Relaxed structures: V9Ir

In V9Ir, every V atom was replaced by Cr, Nb or Ta. Each began in the structure of V9Ir, and the atoms and the lattice relaxed within its symmetry.

V9Ir (C2/m), relaxed in SG4 (VASP):
{"group": "C2/m", "cell": {"a": 12.538, "b": 4.214, "c": 5.132, "beta": 106.14}, "sites": [["Ir", "2c", 0, 0, 0.5], ["V", "2a", 0, 0, 0], ["V", "4i", 0.0994, 0.5, 0.9038], ["V", "4i", 0.1018, 0.5, 0.3976], ["V", "4i", 0.2025, 0, 0.3005], ["V", "4i", 0.2027, 0, 0.8023]]}

Nb9Ir (C2/m), relaxed in r2SCAN (VASP):
{"group": "C2/m", "cell": {"a": 13.864, "b": 4.615, "c": 5.672, "beta": 105.92}, "sites": [["Ir", "2c", 0, 0, 0.5], ["Nb", "2a", 0, 0, 0], ["Nb", "4i", 0.0979, 0.5, 0.8992], ["Nb", "4i", 0.0982, 0.5, 0.3985], ["Nb", "4i", 0.199, 0, 0.7963], ["Nb", "4i", 0.2018, 0, 0.3002]]}

Ta9Ir (C2/m), relaxed in SG4 (VASP):
{"group": "C2/m", "cell": {"a": 13.772, "b": 4.62, "c": 5.634, "beta": 105.86}, "sites": [["Ir", "2c", 0, 0, 0.5], ["Ta", "2a", 0, 0, 0], ["Ta", "4i", 0.0982, 0.5, 0.4007], ["Ta", "4i", 0.0999, 0.5, 0.9063], ["Ta", "4i", 0.1988, 0, 0.7964], ["Ta", "4i", 0.2024, 0, 0.3007]]}

Ta9Ir (C2/m), held on the lattice of V9Ir, relaxed in PBEsol (VASP):
{"group": "C2/m", "cell": {"a": 12.514, "b": 4.208, "c": 5.124, "beta": 106.17}, "sites": [["Ir", "2c", 0, 0, 0.5], ["Ta", "2a", 0, 0, 0], ["Ta", "4i", 0.0981, 0.5, 0.8956], ["Ta", "4i", 0.0998, 0.5, 0.3983], ["Ta", "4i", 0.2003, 0, 0.2996], ["Ta", "4i", 0.2004, 0, 0.7993]]}

Ta9Ir (C2/m), held on the lattice of V9Ir, relaxed in r2SCAN (VASP):
{"group": "C2/m", "cell": {"a": 12.611, "b": 4.249, "c": 5.163, "beta": 106.35}, "sites": [["Ir", "2c", 0, 0, 0.5], ["Ta", "2a", 0, 0, 0], ["Ta", "4i", 0.0983, 0.5, 0.8968], ["Ta", "4i", 0.0997, 0.5, 0.3987], ["Ta", "4i", 0.2003, 0, 0.7993], ["Ta", "4i", 0.2005, 0, 0.2999]]}
